Relaxed structures from a DFT study of Cl substituting for Co at the Σ5 (310)[001] symmetric tilt grain boundary in fluorite CoSi2

They can include metastable forms and reference structures, such as a clean host or a free molecule. Learned potentials proposed many of the starting structures, and made any amorphous part.

A periodic cell (ClCo57Si116), relaxed in r2SCAN with the first 30 atoms held:
174
Lattice="10.6311 0 0 0 8.4046 0 0 0 24.8159" pbc="T T T"
Co 2.725 0.786 0.029
Si 3.656 7.072 0.006
Co 8.019 0.847 0.064
Si 0.061 6.964 0.959
Si 1.296 2.67 1.147
Si 9.299 2.707 1.142
Si 6.72 2.503 1.173
Si 3.938 2.69 1.153
Co 5.468 6.508 1.215
Co 7.831 4.404 1.833
Si 4.041 0.046 1.969
Si 6.635 0.032 1.978
Si 9.235 0.237 1.963
Si 1.421 0.259 1.953
Co 2.629 4.325 1.968
Co 8.079 4.057 22.852
Si 1.355 8.123 22.975
Si 9.35 8.109 22.986
Si 1.401 2.174 23.518
Si 9.254 2.189 23.509
Co 5.449 6.568 23.541
Si 6.733 2.352 23.583
Si 3.936 2.537 23.591
Co 0.077 6.292 23.7
Co 10.608 3.738 24.37
Si 6.377 4.64 24.621
Co 4.04 4.792 24.641
Si 8.87 5.306 24.746
Si 1.798 5.151 24.792
Si 7.248 7.15 24.793
Co 5.317 1.777 2.718
Co 10.605 1.856 2.796
Si 1.358 6.001 2.808
Si 9.258 6.006 2.771
Si 3.966 5.974 2.857
Si 6.693 6.016 2.993
Si 1.325 3.518 3.64
Si 3.99 3.479 3.644
Si 6.617 3.487 3.646
Si 9.245 3.543 3.606
Co 2.652 7.722 3.628
Co 8.004 7.733 3.666
Co 10.6 5.208 4.437
Si 1.316 0.999 4.473
Si 3.994 0.989 4.473
Si 6.638 0.991 4.497
Si 9.301 1.018 4.497
Co 5.304 5.16 4.529
Co 2.656 2.668 5.325
Co 7.964 2.687 5.318
Si 1.317 6.89 5.314
Si 3.981 6.88 5.316
Si 9.304 6.89 5.349
Si 6.637 6.884 5.358
Si 3.969 4.333 6.146
Si 1.323 4.374 6.095
Co 5.307 0.161 6.181
Co 10.622 0.175 6.158
Si 6.653 4.354 6.19
Si 9.294 4.372 6.152
Si 1.316 1.843 6.973
Si 3.984 1.837 6.979
Si 6.656 1.837 7.041
Si 9.283 1.853 7.024
Co 2.658 6.053 7.044
Co 7.963 6.056 7.027
Co 0.034 3.566 7.849
Si 1.319 7.796 7.826
Si 9.283 7.76 7.848
Co 5.319 3.534 7.886
Si 6.628 7.724 7.879
Si 3.982 7.768 7.851
Si 4.156 5.302 8.465
Si 1.15 5.356 8.479
Si 6.718 5.175 8.712
Si 9.276 5.234 8.68
Co 2.624 1.022 8.751
Co 7.955 0.987 8.769
Si 1.163 2.544 9.446
Si 4.136 2.503 9.404
Si 9.28 2.682 9.487
Co 0.004 6.966 9.532
Co 5.304 6.807 9.634
Si 6.646 2.728 9.666
Si 3.936 0.113 10.361
Si 6.615 0.108 10.379
Co 8.095 4.349 10.398
Si 1.275 0.248 10.54
Si 9.287 0.257 10.538
Cl 2.866 4.402 10.556
Si 9.205 6.181 11.125
Co 5.16 1.829 11.206
Si 6.686 5.884 11.229
Si 1.124 6.235 11.238
Co 10.608 2.091 11.287
Si 4.087 6.274 11.341
Co 10.507 4.654 12.167
Co 6.574 3.563 12.33
Si 3.379 1.231 12.439
Si 7.029 1.253 12.426
Si 8.791 3.144 12.368
Co 2.537 7.533 12.393
Co 7.952 7.572 12.443
Si 1.588 2.969 12.688
Si 4.424 3.463 12.916
Si 10.52 1.351 13.361
Si 6.662 5.649 13.602
Si 1.275 5.723 13.618
Si 9.255 5.802 13.624
Si 3.859 5.895 13.621
Co 5.287 1.589 13.708
Co 2.701 4.11 14.318
Co 8.044 4.043 14.394
Si 1.375 8.146 14.385
Si 9.173 8.134 14.422
Si 6.622 8.243 14.417
Si 3.991 8.282 14.444
Si 1.361 2.392 15.208
Co 5.301 6.546 15.18
Si 3.973 2.411 15.349
Si 6.669 2.393 15.316
Si 9.268 2.355 15.257
Co 10.619 6.575 15.278
Co 7.974 0.647 16.1
Co 2.621 0.676 16.057
Si 1.348 4.89 16.101
Si 3.992 4.889 16.126
Si 6.658 4.877 16.097
Si 9.293 4.874 16.102
Co 0.027 3.175 16.865
Si 3.996 7.411 16.94
Si 6.612 7.389 16.932
Co 5.32 3.224 16.973
Si 1.329 7.398 16.952
Si 9.302 7.392 16.97
Si 1.334 1.507 17.776
Si 3.982 1.513 17.767
Si 6.642 1.518 17.776
Si 9.305 1.521 17.764
Co 2.673 5.731 17.776
Co 7.956 5.725 17.774
Si 1.337 4.027 18.574
Si 9.301 4.02 18.557
Si 3.986 4.052 18.643
Si 6.642 4.058 18.634
Co 0.006 8.247 18.616
Co 5.311 8.243 18.627
Co 2.66 2.349 19.442
Si 9.296 6.566 19.446
Co 7.973 2.366 19.45
Si 1.343 6.567 19.457
Si 3.989 6.566 19.491
Si 6.654 6.575 19.482
Co 10.616 4.859 20.227
Si 1.359 0.657 20.272
Si 4.008 0.704 20.315
Si 6.633 0.704 20.296
Si 9.3 0.686 20.253
Co 5.312 4.88 20.346
Si 1.281 3.15 21.073
Si 3.922 3.236 21.118
Si 6.693 3.234 21.129
Si 9.33 3.167 21.096
Co 2.675 7.431 21.191
Co 8.019 7.458 21.171
Si 1.316 5.737 21.859
Si 6.73 5.701 21.906
Si 9.333 5.721 21.921
Co 0 1.367 21.969
Co 5.315 1.623 22.044
Si 3.958 5.654 22.066
Co 2.456 4.036 22.782
Si 4.03 8.316 22.791
Si 6.656 8.319 22.76

A periodic cell (ClCo57Si116), relaxed in r2SCAN with the first 30 atoms held:
174
Lattice="10.6311 0 0 0 8.4046 0 0 0 24.8159" pbc="T T T"
Co 2.725 0.786 0.029
Si 3.656 7.072 0.006
Co 8.019 0.847 0.064
Si 0.061 6.964 0.959
Si 1.296 2.67 1.147
Si 9.299 2.707 1.142
Si 6.72 2.503 1.173
Si 3.938 2.69 1.153
Co 5.468 6.508 1.215
Co 7.831 4.404 1.833
Si 4.041 0.046 1.969
Si 6.635 0.032 1.978
Si 9.235 0.237 1.963
Si 1.421 0.259 1.953
Co 2.629 4.325 1.968
Co 8.079 4.057 22.852
Si 1.355 8.123 22.975
Si 9.35 8.109 22.986
Si 1.401 2.174 23.518
Si 9.254 2.189 23.509
Co 5.449 6.568 23.541
Si 6.733 2.352 23.583
Si 3.936 2.537 23.591
Co 0.077 6.292 23.7
Co 10.608 3.738 24.37
Si 6.377 4.64 24.621
Co 4.04 4.792 24.641
Si 8.87 5.306 24.746
Si 1.798 5.151 24.792
Si 7.248 7.15 24.793
Co 5.316 1.772 2.712
Co 10.609 1.849 2.794
Si 1.358 5.989 2.806
Si 9.263 5.993 2.766
Si 3.975 5.963 2.86
Si 6.685 6.005 2.99
Si 1.339 3.502 3.644
Si 6.621 3.474 3.636
Si 9.242 3.526 3.596
Co 2.656 7.706 3.622
Si 3.985 3.464 3.652
Co 8.01 7.717 3.659
Co 10.602 5.178 4.424
Si 1.317 0.973 4.473
Si 3.999 0.969 4.47
Si 6.631 0.964 4.48
Si 9.319 0.988 4.489
Co 5.309 5.137 4.531
Co 2.656 2.633 5.31
Co 7.966 2.65 5.286
Si 1.323 6.844 5.303
Si 3.977 6.839 5.318
Si 6.652 6.849 5.345
Si 9.312 6.854 5.326
Co 0.001 0.121 6.147
Si 1.325 4.337 6.113
Si 9.309 4.325 6.132
Co 5.313 0.114 6.157
Si 3.972 4.302 6.166
Si 6.668 4.322 6.167
Si 1.328 1.796 6.989
Si 3.981 1.784 6.989
Si 6.649 1.795 6.989
Si 9.3 1.807 6.982
Co 2.645 5.995 6.996
Co 7.997 6.006 6.997
Co 0.029 3.503 7.808
Co 5.341 3.481 7.828
Si 1.32 7.673 7.812
Si 3.995 7.659 7.833
Si 6.637 7.657 7.839
Si 9.298 7.706 7.833
Si 3.978 5.131 8.63
Si 6.709 5.122 8.649
Si 9.349 5.195 8.646
Co 2.627 0.908 8.67
Co 7.952 0.941 8.682
Si 1.343 5.166 8.685
Si 3.952 2.615 9.373
Si 9.3 2.609 9.398
Si 1.337 2.635 9.49
Si 6.656 2.677 9.55
Co 5.332 6.759 9.548
Co 0.009 6.957 9.539
Si 3.974 0.075 10.316
Si 6.567 0.112 10.291
Co 8.129 4.285 10.332
Co 2.728 4.245 10.38
Si 1.299 0.218 10.471
Si 9.27 0.221 10.47
Co 5.167 1.898 11.102
Si 6.672 5.804 11.113
Si 1.352 6.005 11.073
Si 3.936 6.003 11.082
Si 9.234 6.131 11.064
Co 10.537 2.106 11.245
Si 1.74 3.145 12.236
Co 2.721 7.562 12.186
Co 7.744 7.635 12.171
Si 6.98 1.343 12.347
Si 8.823 3.218 12.332
Co 6.594 3.615 12.309
Si 4.243 3.786 12.298
Si 3.347 1.29 12.358
Co 10.529 4.821 12.421
Si 10.588 1.387 13.299
Si 6.622 5.705 13.505
Si 3.91 5.937 13.515
Si 1.425 6.019 13.519
Si 9.086 6.121 13.499
Co 5.178 1.856 13.586
Si 1.625 8.313 14.102
Si 8.886 8.377 14.083
Co 2.597 4.157 14.276
Si 4.039 0.024 14.365
Si 6.485 0.039 14.369
Co 8.148 4.218 14.352
Co 5.3 6.654 15.086
Si 1.321 2.406 15.17
Si 9.294 2.42 15.2
Si 6.651 2.565 15.184
Si 3.916 2.5 15.31
Cl 10.558 6.873 15.783
Co 2.612 0.702 16.011
Co 7.937 0.758 16.001
Si 4.022 4.981 16.039
Si 6.619 4.991 16.05
Si 1.543 4.731 16.155
Si 9.129 4.763 16.214
Co 0.016 3.294 16.862
Co 5.31 3.314 16.901
Si 4.034 7.467 16.89
Si 6.567 7.473 16.872
Si 1.527 7.574 17.192
Si 9.042 7.625 17.207
Si 1.313 1.603 17.747
Si 3.981 1.587 17.718
Si 6.626 1.608 17.719
Si 9.302 1.628 17.74
Co 2.69 5.781 17.746
Co 7.917 5.799 17.769
Si 1.352 4.085 18.614
Si 3.998 4.094 18.622
Si 6.616 4.101 18.618
Si 9.271 4.092 18.61
Co 5.309 8.308 18.591
Co 10.622 8.336 18.663
Co 2.667 2.388 19.421
Co 7.956 2.412 19.43
Si 1.333 6.599 19.488
Si 4.001 6.609 19.487
Si 6.623 6.623 19.494
Si 9.303 6.6 19.483
Co 10.617 4.896 20.233
Si 1.383 0.705 20.296
Si 4.007 0.73 20.301
Si 6.63 0.735 20.283
Si 9.257 0.739 20.286
Co 5.303 4.91 20.342
Si 1.28 3.169 21.077
Si 9.326 3.189 21.101
Si 3.927 3.256 21.115
Si 6.677 3.26 21.126
Co 2.681 7.45 21.189
Co 8.006 7.475 21.174
Si 6.731 5.711 21.911
Si 9.321 5.735 21.939
Si 1.33 5.751 21.879
Co 0 1.381 21.976
Co 5.313 1.634 22.039
Si 3.952 5.663 22.071
Co 2.457 4.038 22.784
Si 4.033 8.329 22.797
Si 6.645 8.329 22.765

A periodic cell (ClCo57Si116), relaxed in r2SCAN with the first 30 atoms held:
174
Lattice="10.6311 0 0 0 8.4046 0 0 0 24.8159" pbc="T T T"
Co 2.725 0.786 0.029
Si 3.656 7.072 0.006
Co 8.019 0.847 0.064
Si 0.061 6.964 0.959
Si 1.296 2.67 1.147
Si 9.299 2.707 1.142
Si 6.72 2.503 1.173
Si 3.938 2.69 1.153
Co 5.468 6.508 1.215
Co 7.831 4.404 1.833
Si 4.041 0.046 1.969
Si 6.635 0.032 1.978
Si 9.235 0.237 1.963
Si 1.421 0.259 1.953
Co 2.629 4.325 1.968
Co 8.079 4.057 22.852
Si 1.355 8.123 22.975
Si 9.35 8.109 22.986
Si 1.401 2.174 23.518
Si 9.254 2.189 23.509
Co 5.449 6.568 23.541
Si 6.733 2.352 23.583
Si 3.936 2.537 23.591
Co 0.077 6.292 23.7
Co 10.608 3.738 24.37
Si 6.377 4.64 24.621
Co 4.04 4.792 24.641
Si 8.87 5.306 24.746
Si 1.798 5.151 24.792
Si 7.248 7.15 24.793
Co 5.317 1.777 2.715
Co 10.611 1.855 2.796
Si 1.362 5.998 2.813
Si 9.265 6.001 2.774
Si 3.974 5.97 2.865
Si 6.69 6.014 2.993
Si 6.623 3.485 3.644
Si 9.253 3.541 3.599
Co 2.659 7.72 3.624
Si 1.335 3.516 3.655
Si 3.987 3.476 3.659
Co 8.012 7.729 3.663
Co 10.606 5.198 4.44
Si 1.325 0.993 4.478
Si 3.996 0.992 4.479
Si 6.642 0.988 4.477
Si 9.323 1.003 4.501
Co 5.312 5.154 4.538
Co 2.654 2.658 5.33
Co 7.982 2.676 5.298
Si 1.327 6.872 5.314
Si 3.991 6.871 5.319
Si 6.649 6.88 5.35
Si 9.322 6.887 5.341
Si 1.326 4.369 6.147
Co 0.02 0.158 6.16
Co 5.321 0.156 6.165
Si 3.962 4.34 6.176
Si 6.682 4.36 6.175
Si 9.307 4.362 6.156
Si 1.326 1.841 7.026
Si 3.982 1.827 7.02
Si 6.67 1.82 6.978
Si 9.319 1.85 7.013
Co 2.661 6.047 7.005
Co 7.991 6.056 7.015
Co 5.339 3.531 7.827
Si 1.335 7.726 7.846
Si 4.001 7.715 7.83
Si 9.328 7.74 7.843
Co 0.009 3.551 7.854
Si 6.65 7.725 7.852
Co 2.64 0.97 8.729
Co 8.008 0.98 8.722
Si 1.346 5.22 8.685
Si 4.009 5.215 8.66
Si 6.667 5.223 8.661
Si 9.327 5.237 8.678
Si 3.982 2.688 9.441
Si 6.678 2.658 9.373
Si 1.334 2.693 9.53
Si 9.312 2.724 9.528
Co 5.333 6.898 9.608
Co 0.018 6.965 9.557
Si 4 0.147 10.282
Si 6.685 0.216 10.374
Co 2.738 4.354 10.36
Co 8.003 4.427 10.353
Si 1.319 0.223 10.526
Si 9.343 0.253 10.501
Si 1.304 5.989 11.128
Si 9.227 6.22 11.113
Co 5.25 1.885 11.203
Si 3.934 6.077 11.181
Si 6.722 6.264 11.192
Co 10.616 2.018 11.282
Cl 6.324 3.848 11.672
Si 1.526 3.373 12.175
Si 3.815 3.522 12.233
Co 10.264 4.602 12.169
Si 3.466 1.073 12.412
Si 7.052 1.306 12.521
Si 8.874 2.847 12.528
Co 2.535 7.461 12.491
Co 8.002 7.673 12.49
Si 0.069 1.372 13.371
Si 1.235 5.659 13.58
Si 3.923 5.835 13.565
Si 9.221 5.883 13.615
Si 6.722 5.96 13.597
Co 5.178 1.667 13.711
Co 2.718 3.998 14.252
Co 7.996 4.113 14.362
Si 1.388 8.095 14.427
Si 9.236 8.202 14.445
Si 3.947 8.274 14.455
Si 6.582 8.332 14.457
Si 1.354 2.373 15.22
Si 9.245 2.376 15.215
Co 5.284 6.581 15.178
Si 6.641 2.414 15.317
Co 10.614 6.534 15.272
Si 3.912 2.36 15.402
Si 1.358 4.853 16.049
Co 2.591 0.635 16.117
Co 7.965 0.68 16.098
Si 3.968 4.887 16.064
Si 6.613 4.888 16.08
Si 9.259 4.882 16.1
Co 10.616 3.187 16.842
Si 6.609 7.41 16.937
Co 5.284 3.229 16.973
Si 1.296 7.368 16.963
Si 3.985 7.396 16.951
Si 9.286 7.4 16.954
Si 1.297 1.517 17.773
Si 3.965 1.508 17.786
Si 6.622 1.531 17.778
Si 9.291 1.527 17.77
Co 2.659 5.706 17.75
Co 7.932 5.728 17.757
Si 1.311 4.023 18.56
Si 9.281 4.028 18.555
Si 3.97 4.052 18.645
Si 6.623 4.062 18.625
Co 5.303 8.245 18.63
Co 10.619 8.245 18.615
Co 2.638 2.354 19.441
Co 7.956 2.372 19.45
Si 1.338 6.561 19.448
Si 9.279 6.563 19.434
Si 3.971 6.56 19.476
Si 6.644 6.576 19.482
Co 10.603 4.861 20.221
Si 1.347 0.652 20.269
Si 3.996 0.708 20.316
Si 6.625 0.703 20.297
Si 9.285 0.691 20.252
Co 5.3 4.882 20.344
Si 1.268 3.154 21.075
Si 3.911 3.234 21.116
Si 6.683 3.24 21.129
Si 9.322 3.166 21.095
Co 2.67 7.428 21.186
Co 8.014 7.455 21.17
Si 1.309 5.734 21.854
Si 6.724 5.698 21.906
Si 9.329 5.722 21.921
Co 10.627 1.365 21.968
Co 5.309 1.624 22.043
Si 3.954 5.652 22.068
Co 2.451 4.037 22.782
Si 4.026 8.315 22.79
Si 6.653 8.32 22.761

A periodic cell (ClCo57Si116), relaxed in r2SCAN with the first 30 atoms held:
174
Lattice="10.6311 0 0 0 8.4046 0 0 0 24.8159" pbc="T T T"
Co 2.725 0.786 0.029
Si 3.656 7.072 0.006
Co 8.019 0.847 0.064
Si 0.061 6.964 0.959
Si 1.296 2.67 1.147
Si 9.299 2.707 1.142
Si 6.72 2.503 1.173
Si 3.938 2.69 1.153
Co 5.468 6.508 1.215
Co 7.831 4.404 1.833
Si 4.041 0.046 1.969
Si 6.635 0.032 1.978
Si 9.235 0.237 1.963
Si 1.421 0.259 1.953
Co 2.629 4.325 1.968
Co 8.079 4.057 22.852
Si 1.355 8.123 22.975
Si 9.35 8.109 22.986
Si 1.401 2.174 23.518
Si 9.254 2.189 23.509
Co 5.449 6.568 23.541
Si 6.733 2.352 23.583
Si 3.936 2.537 23.591
Co 0.077 6.292 23.7
Co 10.608 3.738 24.37
Si 6.377 4.64 24.621
Co 4.04 4.792 24.641
Si 8.87 5.306 24.746
Si 1.798 5.151 24.792
Si 7.248 7.15 24.793
Co 5.313 1.777 2.715
Co 10.605 1.857 2.801
Si 1.356 5.997 2.812
Si 9.257 6.005 2.774
Si 3.967 5.974 2.867
Si 6.684 6.013 2.997
Si 6.608 3.487 3.646
Si 9.235 3.536 3.608
Co 2.654 7.725 3.622
Si 1.332 3.517 3.656
Si 3.983 3.478 3.66
Co 8 7.73 3.668
Co 10.593 5.199 4.438
Si 1.316 0.997 4.481
Si 3.991 0.992 4.485
Si 6.624 0.986 4.491
Si 9.302 1.012 4.503
Co 5.301 5.158 4.541
Co 2.658 2.659 5.333
Co 7.942 2.675 5.31
Si 1.312 6.88 5.302
Si 3.981 6.879 5.324
Si 9.297 6.882 5.345
Si 6.629 6.883 5.36
Si 1.32 4.372 6.132
Si 9.267 4.369 6.131
Co 5.305 0.164 6.183
Co 10.628 0.159 6.16
Si 3.957 4.344 6.192
Si 6.634 4.348 6.206
Si 1.322 1.838 7.011
Si 3.975 1.839 7.046
Si 6.63 1.845 7.044
Si 9.273 1.837 7.006
Co 7.952 6.045 7.024
Co 2.645 6.056 6.992
Co 10.608 3.541 7.8
Si 1.336 7.75 7.821
Si 9.268 7.75 7.815
Co 5.294 3.546 7.893
Si 3.989 7.71 7.859
Si 6.609 7.709 7.878
Si 1.265 5.268 8.617
Si 9.329 5.256 8.645
Co 2.645 0.974 8.745
Co 7.957 0.972 8.739
Si 3.912 5.198 8.689
Si 6.668 5.178 8.721
Si 1.297 2.68 9.458
Si 3.935 2.731 9.516
Si 9.289 2.678 9.47
Co 10.611 7.04 9.511
Si 6.659 2.729 9.568
Co 5.286 6.836 9.628
Si 3.969 0.139 10.366
Si 6.625 0.126 10.362
Co 2.465 4.397 10.355
Co 8.122 4.395 10.368
Si 1.3 0.274 10.514
Si 9.314 0.29 10.52
Si 1.327 6.21 11.092
Si 9.24 6.237 11.081
Co 5.228 1.876 11.211
Si 3.879 6.065 11.165
Si 6.733 6.052 11.182
Co 10.627 2.073 11.254
Co 10.552 4.638 11.943
Si 3.843 3.698 12.012
Si 8.79 3.074 12.283
Si 7.146 1.263 12.399
Si 1.625 3.142 12.411
Co 8.066 7.632 12.444
Si 3.484 1.238 12.478
Co 2.592 7.56 12.472
Cl 6.094 3.67 13.239
Si 10.577 1.404 13.339
Si 1.28 5.708 13.53
Si 9.322 5.73 13.539
Si 3.904 5.87 13.569
Si 6.781 6.028 13.564
Co 5.35 1.602 13.738
Co 2.694 4.054 14.258
Co 7.942 4.106 14.364
Si 9.239 8.144 14.405
Si 1.383 8.157 14.383
Si 3.999 8.29 14.437
Si 6.673 8.336 14.436
Si 1.366 2.391 15.185
Si 9.264 2.4 15.193
Co 0.006 6.54 15.219
Co 5.327 6.593 15.159
Si 3.942 2.378 15.345
Si 6.715 2.333 15.444
Si 1.374 4.87 16.037
Si 4.004 4.885 16.041
Co 8.041 0.649 16.117
Co 2.616 0.664 16.078
Si 6.635 4.916 16.118
Si 9.286 4.883 16.065
Co 0.011 3.191 16.836
Si 1.328 7.377 16.921
Si 4.006 7.411 16.927
Si 6.636 7.412 16.934
Si 9.341 7.371 16.947
Co 5.318 3.223 16.958
Co 2.689 5.715 17.73
Si 1.326 1.522 17.761
Si 3.982 1.513 17.763
Si 6.658 1.509 17.805
Si 9.336 1.527 17.774
Co 7.966 5.729 17.763
Si 1.339 4.03 18.547
Si 9.306 4.026 18.549
Si 3.991 4.05 18.628
Si 6.648 4.059 18.626
Co 0.029 8.238 18.602
Co 5.317 8.243 18.623
Co 2.658 2.355 19.434
Si 1.364 6.556 19.436
Si 9.306 6.569 19.437
Co 7.984 2.369 19.451
Si 3.989 6.561 19.471
Si 6.661 6.576 19.477
Si 9.315 0.68 20.241
Co 10.625 4.86 20.216
Si 1.363 0.657 20.266
Si 4.008 0.705 20.308
Si 6.64 0.703 20.3
Co 5.315 4.879 20.336
Si 1.283 3.151 21.069
Si 3.923 3.235 21.112
Si 6.697 3.236 21.126
Si 9.337 3.17 21.095
Co 2.679 7.428 21.183
Co 8.026 7.457 21.166
Si 1.319 5.736 21.853
Si 6.732 5.702 21.903
Si 9.339 5.717 21.914
Co 0.003 1.364 21.968
Co 5.316 1.623 22.04
Si 3.962 5.651 22.061
Co 2.457 4.035 22.78
Si 4.031 8.314 22.787
Si 6.659 8.317 22.759

A periodic cell (ClCo57Si116), relaxed in r2SCAN with the first 30 atoms held:
174
Lattice="10.6311 0 0 0 8.4046 0 0 0 24.8159" pbc="T T T"
Co 2.725 0.786 0.029
Si 3.656 7.072 0.006
Co 8.019 0.847 0.064
Si 0.061 6.964 0.959
Si 1.296 2.67 1.147
Si 9.299 2.707 1.142
Si 6.72 2.503 1.173
Si 3.938 2.69 1.153
Co 5.468 6.508 1.215
Co 7.831 4.404 1.833
Si 4.041 0.046 1.969
Si 6.635 0.032 1.978
Si 9.235 0.237 1.963
Si 1.421 0.259 1.953
Co 2.629 4.325 1.968
Co 8.079 4.057 22.852
Si 1.355 8.123 22.975
Si 9.35 8.109 22.986
Si 1.401 2.174 23.518
Si 9.254 2.189 23.509
Co 5.449 6.568 23.541
Si 6.733 2.352 23.583
Si 3.936 2.537 23.591
Co 0.077 6.292 23.7
Co 10.608 3.738 24.37
Si 6.377 4.64 24.621
Co 4.04 4.792 24.641
Si 8.87 5.306 24.746
Si 1.798 5.151 24.792
Si 7.248 7.15 24.793
Co 5.316 1.776 2.716
Co 10.608 1.854 2.797
Si 1.358 5.995 2.813
Si 9.265 5.999 2.776
Si 3.975 5.968 2.865
Si 6.687 6.011 2.995
Si 6.621 3.482 3.645
Si 9.249 3.537 3.6
Co 2.657 7.717 3.626
Si 1.334 3.514 3.655
Si 3.985 3.473 3.661
Co 8.011 7.722 3.666
Co 10.601 5.193 4.444
Si 1.319 0.987 4.478
Si 3.997 0.986 4.482
Si 6.643 0.984 4.484
Si 9.318 1 4.501
Co 5.312 5.151 4.542
Co 2.648 2.65 5.33
Co 7.979 2.674 5.302
Si 1.32 6.866 5.314
Si 3.989 6.867 5.316
Si 6.658 6.867 5.36
Si 9.308 6.873 5.357
Co 0.008 0.15 6.159
Co 5.328 0.147 6.165
Si 3.96 4.329 6.175
Si 6.678 4.349 6.179
Si 1.314 4.356 6.153
Si 9.307 4.353 6.161
Si 1.313 1.837 7.023
Si 3.982 1.815 7.014
Si 6.665 1.824 7.006
Si 9.313 1.845 7.011
Co 2.653 6.034 6.998
Co 7.988 6.028 7.05
Co 5.338 3.513 7.819
Si 1.315 7.704 7.838
Si 4 7.696 7.813
Si 6.655 7.713 7.841
Co 10.625 3.543 7.875
Si 9.317 7.736 7.855
Si 4.008 5.195 8.642
Co 2.629 0.94 8.701
Co 7.998 0.996 8.714
Si 1.347 5.207 8.681
Si 6.67 5.162 8.702
Si 9.302 5.203 8.719
Si 3.988 2.67 9.431
Si 1.353 2.677 9.52
Si 6.641 2.689 9.512
Si 9.302 2.709 9.545
Co 0.01 6.936 9.557
Co 5.337 6.859 9.586
Si 3.972 0.097 10.252
Si 6.623 0.241 10.29
Co 2.751 4.35 10.344
Si 1.33 0.184 10.513
Si 9.348 0.248 10.468
Co 8.007 4.388 10.487
Co 5.176 1.789 11.149
Si 1.305 5.96 11.128
Si 9.263 6.216 11.142
Si 6.787 6.311 11.079
Si 3.935 6.066 11.189
Co 0.038 1.983 11.27
Si 1.566 3.393 12.152
Si 3.899 3.503 12.197
Co 10.26 4.571 12.203
Cl 6.595 4.268 12.331
Si 3.449 1.023 12.384
Si 7.005 1.32 12.428
Si 8.874 2.782 12.369
Co 2.493 7.439 12.507
Co 7.941 7.614 12.507
Si 0.082 1.395 13.376
Si 1.252 5.663 13.59
Si 3.908 5.851 13.562
Si 9.282 5.915 13.631
Co 5.155 1.695 13.659
Si 6.806 6.105 13.713
Co 2.736 3.992 14.23
Co 8.012 4.133 14.277
Si 1.392 8.116 14.441
Si 9.237 8.236 14.432
Si 3.943 8.294 14.448
Si 6.556 0.039 14.462
Si 1.363 2.388 15.215
Si 9.248 2.414 15.193
Co 5.3 6.611 15.162
Si 6.636 2.448 15.282
Co 10.628 6.56 15.284
Si 3.931 2.38 15.39
Si 1.37 4.868 16.043
Si 3.978 4.902 16.048
Co 2.611 0.657 16.117
Co 7.967 0.725 16.088
Si 6.627 4.91 16.067
Si 9.261 4.892 16.077
Co 10.617 3.209 16.831
Si 3.995 7.415 16.949
Si 6.62 7.436 16.93
Si 9.286 7.434 16.946
Co 5.303 3.254 16.959
Si 1.309 7.391 16.968
Co 2.671 5.72 17.739
Co 7.939 5.745 17.738
Si 1.3 1.536 17.764
Si 3.981 1.532 17.781
Si 9.3 1.548 17.766
Si 6.626 1.554 17.773
Si 9.284 4.045 18.548
Si 1.319 4.038 18.553
Si 3.979 4.063 18.636
Si 6.632 4.08 18.625
Co 5.313 8.261 18.624
Co 10.623 8.264 18.613
Co 2.645 2.367 19.435
Co 7.962 2.388 19.445
Si 1.341 6.569 19.44
Si 9.285 6.575 19.425
Si 3.979 6.574 19.473
Si 6.65 6.586 19.475
Si 9.285 0.701 20.248
Co 10.607 4.869 20.216
Si 1.354 0.666 20.266
Si 3.999 0.716 20.311
Si 6.633 0.715 20.293
Co 5.304 4.892 20.34
Si 1.271 3.161 21.072
Si 3.917 3.242 21.114
Si 6.684 3.247 21.128
Si 9.326 3.175 21.094
Co 2.67 7.435 21.181
Co 8.018 7.46 21.166
Si 1.312 5.739 21.851
Si 6.729 5.704 21.904
Si 9.331 5.725 21.917
Co 10.628 1.368 21.966
Co 5.311 1.626 22.041
Si 3.954 5.658 22.065
Co 2.453 4.04 22.781
Si 4.027 8.316 22.788
Si 6.654 8.32 22.758
